Relaxed structures: amorphous Ge8Te76Se16

A learned potential made each cell by melting and quenching, and DFT then relaxed it at 0 K.

A cell of the glass, with its volume free (8 Ge, 16 Se and 76 Te atoms), relaxed in r2SCAN+rVV10:
100
Lattice="15.2104 0 0 0 15.2104 0 0 0 15.2104" pbc="T T T"
Te 2.044 14.313 0.222
Te 2.209 3.184 0.409
Te 6.974 8.222 0.424
Te 5.579 0.621 0.567
Te 9.961 2.048 0.614
Te 10.065 4.819 0.575
Te 9.592 13.413 0.601
Te 6.511 10.812 1.388
Te 0.844 1.092 1.711
Se 12.152 1.364 1.753
Te 4.558 2.86 1.936
Te 12.767 12.699 2.061
Te 2.99 12.693 2.249
Te 15.045 11.089 2.329
Te 9.051 11.343 2.385
Te 13.61 4.325 2.537
Te 2.886 8.435 2.506
Te 5.635 14 2.618
Ge 6.948 7.091 2.849
Te 14.65 6.812 3.045
Te 8.652 5.123 3.137
Te 4.448 6.218 3.097
Te 12.267 8.265 3.153
Se 9.081 0.296 3.933
Ge 11.399 0.858 3.961
Te 6.149 1.631 4.357
Te 2.217 4 4.383
Te 1.534 14.078 4.598
Te 7.566 8.779 4.742
Te 12.98 14.105 4.707
Te 14.916 2.932 4.882
Te 15.122 10.236 4.946
Te 10.637 7.172 5.077
Te 4.96 9.822 5.09
Se 11.627 2.87 5.281
Te 7.152 12.396 5.435
Te 6.065 4.145 5.457
Te 3.547 0.808 5.69
Te 11.493 11.312 5.681
Te 2.048 11.685 6.051
Te 8.98 14.346 6.232
Te 2.351 6.736 6.363
Te 0.919 0.744 6.844
Te 13.88 5.819 7.041
Te 3.772 3.44 7.101
Te 10.998 9.067 7.243
Te 10.222 2.384 7.426
Te 8.497 4.523 7.626
Te 5.447 13.007 7.556
Te 12.616 14.99 7.575
Te 1.661 8.921 7.885
Te 5.26 10.1 7.925
Ge 11.938 12.5 8.011
Te 5.691 6.775 8.182
Te 13.974 8.317 8.308
Te 0.974 5.102 8.393
Te 7.973 8.211 8.784
Te 14.293 11.608 8.795
Se 5.157 2.202 8.987
Te 9.896 6.23 9.463
Se 10.18 12.259 9.51
Te 13.869 3.593 9.723
Se 14.561 13.948 9.903
Te 7.744 14.603 9.887
Se 3.741 13.817 10.253
Se 1.831 10.782 10.691
Se 5.712 10.253 10.885
Ge 4.713 3.396 10.955
Te 10.142 9.515 11.048
Te 10.968 3.45 11.174
Se 2.383 3.925 11.316
Ge 3.89 11.655 11.346
Ge 5.608 14.863 11.323
Te 6.065 5.613 11.396
Se 2.623 7.976 11.437
Te 14.043 1.832 11.923
Te 12.061 13.196 12.021
Te 1.493 0.987 12.053
Te 0.787 13.414 12.093
Te 8.391 2.833 12.161
Te 8.066 11.154 12.24
Te 8.992 0.132 12.265
Te 13.579 9.224 12.357
Te 9.528 7.12 12.534
Se 5.114 1.668 12.585
Ge 2.652 5.908 12.685
Ge 0.812 8.433 12.933
Te 12.056 5.121 13.224
Te 6.336 13.457 13.501
Se 4.073 12.223 13.678
Te 10.589 11.641 13.785
Se 0.654 6.28 13.962
Te 6.28 4.78 14.106
Te 13.987 13.447 14.091
Te 13.883 3.22 14.425
Se 1.397 10.193 14.457
Se 3.911 5.632 14.707
Te 12.954 7.997 14.787
Te 10.085 8.213 15.105
Te 3.643 9.213 15.16

A cell of the glass, with its volume free (8 Ge, 16 Se and 76 Te atoms), relaxed in r2SCAN+rVV10:
100
Lattice="15.1642 0 0 0 15.1642 0 0 0 15.1642" pbc="T T T"
Te 0.886 13.778 0.042
Se 5.58 7.666 0.133
Se 11.827 13.976 0.287
Se 5.643 3.303 0.368
Te 14.75 1.207 0.497
Te 3.75 14.692 0.722
Te 14.032 4.247 0.997
Te 1.101 8.682 1.005
Te 10.204 2.128 1.068
Te 13.45 8.226 1.312
Te 4.253 9.517 1.39
Te 9.34 6.028 1.728
Se 3.071 1.838 1.781
Te 3.317 5.598 2.037
Te 12.992 10.803 2.072
Ge 12.001 3.414 2.476
Te 9.562 10.365 2.625
Te 7.153 0.741 2.653
Te 6.545 13.239 2.932
Te 6.925 6.497 2.994
Te 2.025 11.508 3.243
Te 5.423 4.059 3.368
Se 10.457 14.323 3.416
Te 7.006 9.724 3.566
Te 3.514 7.777 3.662
Te 11.159 5.579 3.78
Ge 8.899 12.575 3.868
Se 13.112 1.892 3.962
Te 1.516 4.012 4.112
Se 14.217 13.803 4.16
Te 15.1 6.104 4.8
Se 0.499 10.075 4.839
Ge 12.006 13.73 5.091
Te 3.853 12.384 5.247
Te 9.297 3.03 5.251
Te 7.662 0.855 5.547
Se 4.487 1.108 5.537
Ge 14.398 11.916 5.63
Ge 11.656 2.051 5.848
Te 2.253 15.026 5.814
Se 12.037 11.477 5.898
Te 4.78 5.164 6.114
Te 7.466 6.291 6.102
Te 7.824 9.199 6.212
Te 0.705 2.361 6.397
Te 8.762 12.148 6.489
Se 11.71 15.137 6.99
Te 3.188 10.384 7.082
Te 1.054 6.9 7.335
Te 11.91 7.044 7.347
Se 12.586 3.631 7.363
Te 14.174 8.763 7.361
Te 6.316 13.427 7.392
Se 0.121 13.088 7.498
Ge 4.519 1.681 7.887
Te 2.659 3.632 8.093
Se 6.674 2.534 8.461
Te 10.309 4.276 8.471
Te 10.309 8.974 8.583
Te 5.661 10.967 8.664
Te 7.476 6.389 8.955
Te 4.682 6.012 9.082
Te 3.767 14.638 9.106
Te 0.893 11.406 9.265
Te 0.12 1.18 9.718
Te 10.327 13.079 9.88
Se 12.734 1.055 10.164
Te 8.358 11.125 10.221
Te 14.136 5.371 10.278
Te 2.258 8.008 10.351
Te 9.249 0.324 10.538
Te 12.397 9.105 10.599
Te 6.615 2.502 11.013
Te 11.483 5.061 10.989
Te 4.325 11.702 11.228
Te 14.153 12.342 11.162
Te 5.574 14.185 11.418
Te 0.864 3.535 11.721
Te 5.49 5.059 11.904
Te 6.454 9.322 12.016
Te 0.6 14.552 11.995
Te 0.065 7.95 12.082
Te 8.512 7.394 12.235
Te 11.224 10.479 12.643
Te 13.237 1.298 12.755
Te 2.935 1.573 12.779
Te 4.266 7.771 13.02
Ge 11.626 14.181 13.002
Se 9.417 0.226 13.151
Te 10.836 3.108 13.608
Te 0.856 10.121 13.799
Te 6.887 12.97 14.031
Te 7.188 4.759 14.186
Te 1.498 4.969 14.246
Te 10.099 8.475 14.202
Te 4.317 11.955 14.429
Te 12.175 5.483 14.482
Te 6.321 0.625 14.807
Te 13.524 12.129 14.801
Ge 1.877 2.462 14.938

A cell of the glass, with its volume free (8 Ge, 16 Se and 76 Te atoms), relaxed in r2SCAN+rVV10:
100
Lattice="15.1716 0 0 0 15.1716 0 0 0 15.1716" pbc="T T T"
Te 11.942 0.657 0.132
Te 2.626 9.287 0.08
Ge 14.338 1.696 0.396
Te 9.19 6.056 1.01
Te 13.983 9.432 1.01
Te 0.493 14.75 1.297
Te 10.939 12.315 1.398
Se 2.47 3.446 1.499
Te 4.929 10.711 1.654
Te 8.167 3.312 1.783
Te 1.102 11.233 1.924
Se 14.299 3.394 1.999
Ge 11.82 3.498 2.216
Te 2.89 5.952 2.235
Te 5.836 0.884 2.469
Se 0.532 6.607 2.786
Se 13.637 14.997 3.014
Se 6.387 12.395 3.176
Te 6.305 4.734 3.271
Te 9.499 9.946 3.376
Se 11.953 5.724 3.502
Te 12.674 12.673 3.513
Te 9.404 0.548 3.617
Te 4.137 14.183 3.612
Te 1.992 1.013 3.815
Te 4.024 8.786 3.796
Te 1.482 9.91 4.281
Te 11.6 1.968 4.54
Ge 5.771 2.491 4.555
Te 11.785 9.087 4.677
Te 7.469 9.05 5.081
Te 9.102 5.564 5.243
Ge 0.717 6.239 5.167
Te 9.693 13.472 5.233
Ge 6.462 11.451 5.388
Te 1.212 13.716 5.492
Ge 12.947 5.398 5.646
Se 14.935 4.049 5.652
Te 3.457 2.519 5.781
Se 7.563 1.922 6.024
Te 3.103 6.92 5.995
Se 7.37 13.412 6.458
Te 14.112 7.559 6.568
Se 4.452 11.174 6.584
Te 13.446 14.705 6.721
Te 12.101 10.808 6.929
Te 6.991 5.769 7.032
Te 0.309 11.387 7.035
Te 10.9 4.354 7.108
Se 9.664 11.131 7.535
Te 2.883 14.801 7.611
Te 11.268 0.715 8.144
Te 7.015 3.188 8.214
Te 3.143 4.8 8.218
Ge 5.156 12.565 8.5
Te 9.591 8.74 8.576
Te 0.302 1.433 8.677
Te 6.775 8.533 8.943
Te 14.342 13.117 8.883
Te 1.914 8.912 9.036
Se 2.773 12.837 9.227
Te 12.993 2.787 9.418
Te 10.453 5.618 9.692
Te 3.757 6.975 9.857
Te 6.297 0.533 10.049
Te 2.24 2.754 10.124
Te 9.685 14.505 10.235
Te 12.753 7.189 10.281
Te 14.692 5.188 10.428
Te 6.017 10.758 10.422
Te 12.161 11.061 10.737
Te 6.448 4.959 10.88
Te 0.413 8.564 11.334
Te 9.448 10.501 11.343
Te 5.409 2.53 11.736
Te 11.874 13.679 11.698
Te 0.155 11.34 12.197
Te 2.751 14.52 12.223
Te 7.602 13.667 12.293
Te 8.78 7.742 12.406
Te 9.119 2.459 12.654
Se 0.324 14.258 12.71
Te 11.9 1.85 12.765
Ge 14.346 4.77 13.094
Te 3.017 5.001 13.074
Te 0.209 2.349 13.245
Te 2.744 11.332 13.322
Te 4.285 7.587 13.358
Se 8.936 11.739 13.601
Te 11.864 4.875 13.827
Te 7.644 5.404 13.867
Se 0.073 6.611 14.227
Te 12.686 7.662 14.21
Te 8.057 0.563 14.254
Te 12.9 11.473 14.737
Te 5.539 12.703 14.677
Te 3.955 14.945 14.726
Te 9.84 8.606 14.823
Te 4.326 3.536 14.946
Se 5.979 7.033 15.145

A cell of the glass, with its volume free (8 Ge, 16 Se and 76 Te atoms), relaxed in r2SCAN+rVV10:
100
Lattice="15.3828 0 0 0 15.3828 0 0 0 15.3828" pbc="T T T"
Se 5.687 3.375 0.232
Te 12.89 8.704 0.22
Te 2.496 13.774 0.355
Te 12.146 4.509 0.521
Ge 1.883 10.147 0.505
Te 12.773 0.953 0.815
Te 3.34 4.195 0.78
Ge 11.855 12.334 1.21
Te 1.357 7.81 1.5
Se 6.221 12.5 1.533
Te 6.629 15.036 1.555
Se 10.226 10.639 1.744
Se 14.023 11.754 2.046
Te 2.333 2.006 2.155
Te 2.108 11.926 2.397
Te 8.195 6.282 2.587
Se 10.849 14.079 2.552
Te 9.004 2.174 2.68
Te 11.387 3.753 3.056
Te 4.243 6.179 3.205
Te 4.927 10.068 3.281
Ge 10.081 12.09 3.639
Te 6.384 4.458 3.723
Te 7.634 9.431 3.879
Te 13.218 7.733 4.128
Te 5.49 15.176 4.14
Ge 13.609 12.296 4.337
Te 3.954 2.087 4.43
Te 13.509 14.934 4.401
Te 1.761 4.802 4.528
Te 10.138 6.122 4.57
Te 0.321 8.843 4.629
Te 14.557 3.618 4.981
Te 7.888 12.02 4.962
Te 3.899 8.27 5.176
Te 0.728 15.375 5.162
Se 11.649 11.358 5.262
Te 4.154 12.041 5.683
Te 9.702 2.758 5.906
Te 10.159 0.093 5.986
Te 0.027 11.32 6.001
Te 13.11 5.876 6.268
Te 9.112 8.189 6.452
Te 2.247 5.903 7.038
Se 14.508 2.362 7.221
Te 6.637 5.939 7.192
Te 5.221 9.945 7.575
Te 3.298 13.96 7.593
Te 12.5 14.54 7.594
Se 6.654 1.084 7.677
Te 13.128 9.256 7.833
Te 0.386 14.219 7.823
Te 8.182 14.518 7.837
Te 4.385 4.379 7.917
Te 11.172 7.313 8.251
Te 13.253 3.939 8.812
Te 10.357 3.232 9.036
Te 1.732 10.32 9.111
Te 6.123 7.558 9.421
Te 12.135 11.39 9.397
Se 5.688 11.665 9.495
Te 7.295 2.728 9.646
Ge 3.391 12.293 9.638
Te 11.478 14.607 10.243
Te 8.681 8.493 10.418
Te 15.259 12.691 10.641
Te 1.284 6.707 10.915
Te 14.263 8.239 11.245
Te 2.904 8.979 11.231
Te 13.86 15.136 11.474
Te 7.929 0.683 11.604
Te 2.413 2.163 11.562
Te 11.515 9.745 11.607
Te 14.856 3.872 11.704
Te 2.408 13.528 11.7
Te 10.908 2.984 11.804
Te 12.4 5.295 12.027
Se 3.673 4.301 12.249
Te 7.177 10.088 12.192
Te 7.68 4.644 12.373
Se 5.574 0.881 12.674
Se 5.891 6.544 12.751
Te 9.955 11.838 13.082
Se 5.794 12.987 13.116
Ge 5.611 3.201 13.187
Se 2.717 1.051 13.811
Ge 14.795 8.509 13.799
Te 12.26 13.043 14.104
Te 8.058 14.033 14.103
Te 1.51 6.927 14.181
Se 0.2 10.745 14.29
Te 0.119 3.861 14.44
Te 10.59 0.584 14.461
Te 7.95 9.305 14.72
Te 15.227 1.091 14.782
Se 4 10.127 14.757
Ge 4.637 12.393 15.12
Te 6.161 7.185 15.179
Te 10.826 6.916 15.305
Te 8.869 2.631 15.357

A cell of the glass, with its volume free (8 Ge, 16 Se and 76 Te atoms), relaxed in r2SCAN+rVV10:
100
Lattice="15.248 0 0 0 15.248 0 0 0 15.248" pbc="T T T"
Se 5.662 0.075 0.089
Te 12.984 0.546 0.17
Te 1.73 1.203 0.262
Te 5.21 4.003 0.695
Ge 7.272 9.438 0.709
Te 8.937 14.195 0.719
Te 11.383 4.11 0.796
Te 9.863 9.71 1.027
Te 3.775 10.725 0.975
Te 2.46 4.065 1.057
Se 6.207 11.532 1.163
Se 6.048 7.605 1.435
Te 14.355 7.305 1.801
Ge 11.061 15.134 1.81
Te 7.601 2.521 2.093
Te 9.638 5.876 2.169
Ge 1.123 0.542 2.711
Te 15.017 9.718 2.907
Se 14.736 3.811 2.996
Te 10.349 2.051 3.066
Te 1.615 13.265 3.157
Se 12.317 13.666 3.26
Te 13.999 1.414 3.512
Te 10.98 9.705 3.602
Te 11.731 5.862 3.974
Se 2.562 1.896 4.053
Te 5.567 14.79 4.209
Te 4.145 10.252 4.385
Te 8.255 7.779 4.456
Se 2.893 5.239 4.608
Te 6.554 5.521 4.723
Te 6.425 2.165 4.766
Te 1.725 8.974 4.816
Te 9.179 11.482 4.772
Ge 0.669 4.531 4.972
Ge 10.875 13.454 5.162
Te 9.118 0.14 5.516
Ge 3.398 0.267 5.568
Se 14.722 6.511 5.728
Te 1.656 13.622 5.92
Te 11.624 3.158 6.02
Te 10.178 6.696 6.211
Se 14.023 11.207 6.512
Te 7.129 13.64 6.543
Te 12.434 9.017 6.656
Se 0.276 3.159 6.878
Te 3.072 6.614 6.854
Te 4.395 11.416 6.904
Te 12.598 13.225 7.206
Te 5.555 5.429 7.285
Te 6.634 9.784 7.423
Ge 14.413 5.13 7.648
Te 4.201 1.47 7.74
Te 10.192 10.37 7.78
Te 11.288 1 7.93
Se 12.04 4.822 7.924
Se 8.415 12.426 8.763
Te 0.529 8.528 9.034
Te 8.229 6.588 9.103
Te 0.568 11.852 9.232
Te 8.962 2.683 9.416
Te 3.647 14.602 9.387
Te 13.49 0.769 9.673
Se 15.225 6.042 9.686
Te 3.273 8.52 9.738
Te 10.077 13.928 10.019
Te 6.542 9.092 10.129
Te 1.526 3.068 10.396
Te 10.636 7.091 10.529
Te 10.369 9.871 10.534
Te 6.785 4.15 10.566
Te 13.399 11.328 10.551
Te 5.234 11.662 10.697
Te 7.881 0.295 10.888
Te 13.484 3.213 11.042
Te 1.631 0.416 11.115
Se 1.831 12.25 11.498
Te 10.7 3.883 11.667
Te 5.282 1.981 11.759
Te 14.308 8.934 11.827
Te 2.89 6.357 11.877
Te 7.141 12.915 12.268
Se 5.998 6.151 12.756
Te 14.894 13.174 12.79
Te 11.792 14.622 13.146
Te 2.164 3.789 13.186
Te 8.016 9.235 13.403
Te 4.72 13.814 13.551
Te 14.601 4.797 13.712
Te 3.65 9.722 13.698
Te 11.76 5.787 13.824
Te 8.34 6.474 13.794
Te 12.524 9.755 13.874
Ge 6.111 2.186 14.215
Te 4.228 7.055 14.472
Te 0.386 7.273 14.503
Te 10.565 12.473 14.516
Se 8.291 2.991 14.554
Te 14.486 11.396 14.926
Te 1.697 13.624 14.883

A cell of the glass, with its volume free (8 Ge, 16 Se and 76 Te atoms), relaxed in r2SCAN+rVV10:
100
Lattice="15.2263 0 0 0 15.2263 0 0 0 15.2263" pbc="T T T"
Te 4.306 1.545 0.044
Te 6.914 11.445 0.034
Se 8.578 3.453 0.067
Te 12.959 9.696 0.485
Te 9.607 11.495 0.578
Te 3.835 13.665 0.936
Te 14.392 5.021 1.041
Te 1.045 13.525 1.427
Te 0.789 9.537 1.461
Te 7.245 14.405 1.519
Te 10.952 1.731 1.713
Te 9.97 5.138 1.67
Te 7.526 6.576 1.897
Te 2.297 1.977 2.112
Te 12.75 13.094 2.078
Te 4.152 7.701 2.185
Te 3.431 4.687 2.465
Te 6.93 1.674 2.805
Ge 12.801 8.467 2.83
Te 5.979 10.014 3.011
Te 13.006 0.447 3.1
Te 15.215 7.502 3.243
Te 8.608 8.758 3.45
Te 13.438 4.17 3.506
Se 11.036 7.046 3.532
Te 1.676 11.92 3.726
Te 6.989 12.605 3.998
Te 3.672 0.365 4.126
Te 9.374 1.443 4.051
Te 9.665 11.771 4.273
Se 12.645 10.28 4.434
Te 0.295 2.737 4.6
Te 2.079 4.964 5.024
Te 1.364 14.353 5.089
Se 6.95 5.402 5.18
Te 3.562 7.714 5.236
Se 10.521 4.459 6.022
Se 13.594 6.787 6.306
Ge 12.618 8.99 6.446
Te 3.661 11.11 6.355
Ge 5.495 6.673 6.551
Te 4.304 13.794 6.842
Ge 8.303 4.412 6.896
Te 10.5 12.155 6.943
Te 7.098 13.533 7.01
Te 13.222 0.304 7.057
Se 7.387 2.238 7.068
Ge 11.511 6.231 7.318
Se 10.491 8.401 7.379
Se 6.74 8.405 7.607
Te 1.393 1.519 7.741
Se 14.243 9.891 7.918
Se 4.471 5.147 8.116
Te 10.648 14.818 8.106
Te 12.862 2.893 8.539
Te 14.968 13.847 8.51
Te 2.703 8.16 8.765
Te 0.317 3.824 8.913
Te 2.226 10.886 8.934
Se 8.44 5.483 8.992
Te 13.188 11.839 9.158
Te 3.756 1.717 9.298
Ge 8.003 1.76 9.333
Se 11.89 5.365 9.541
Ge 5.279 8.568 9.477
Te 8.177 10.871 9.616
Te 7.663 14.409 9.626
Ge 6.202 5.17 9.781
Se 10.273 2.014 9.882
Te 5.518 11.01 10.345
Te 14.17 6.619 10.359
Te 6.263 2.873 11.021
Te 3.383 14.85 11.11
Se 2.71 4.966 11.171
Se 5.88 7.04 11.225
Te 11.578 9.553 11.333
Te 0.503 10.378 11.617
Te 1.675 7.759 11.652
Te 10.834 13.624 11.723
Te 14.356 0.34 11.871
Te 8.944 9.674 12.06
Te 13.717 3.111 12.395
Te 10.561 6.275 12.839
Te 9.712 3.701 12.943
Te 12.453 11.723 12.946
Te 1.664 0.669 12.983
Te 6.777 13.181 12.971
Te 13.408 6.193 13.059
Te 2.131 4.486 13.525
Te 3.721 12.311 13.641
Te 7.552 0.397 14.035
Te 10.704 15.083 14.143
Te 0.921 11.739 14.15
Te 4.709 4.318 14.643
Te 7.347 7.62 14.561
Te 4.344 7.852 14.585
Te 1.408 7.429 14.688
Te 13.422 14.141 14.731
Te 13.839 2.473 15.101
Te 10.23 8.859 15.139
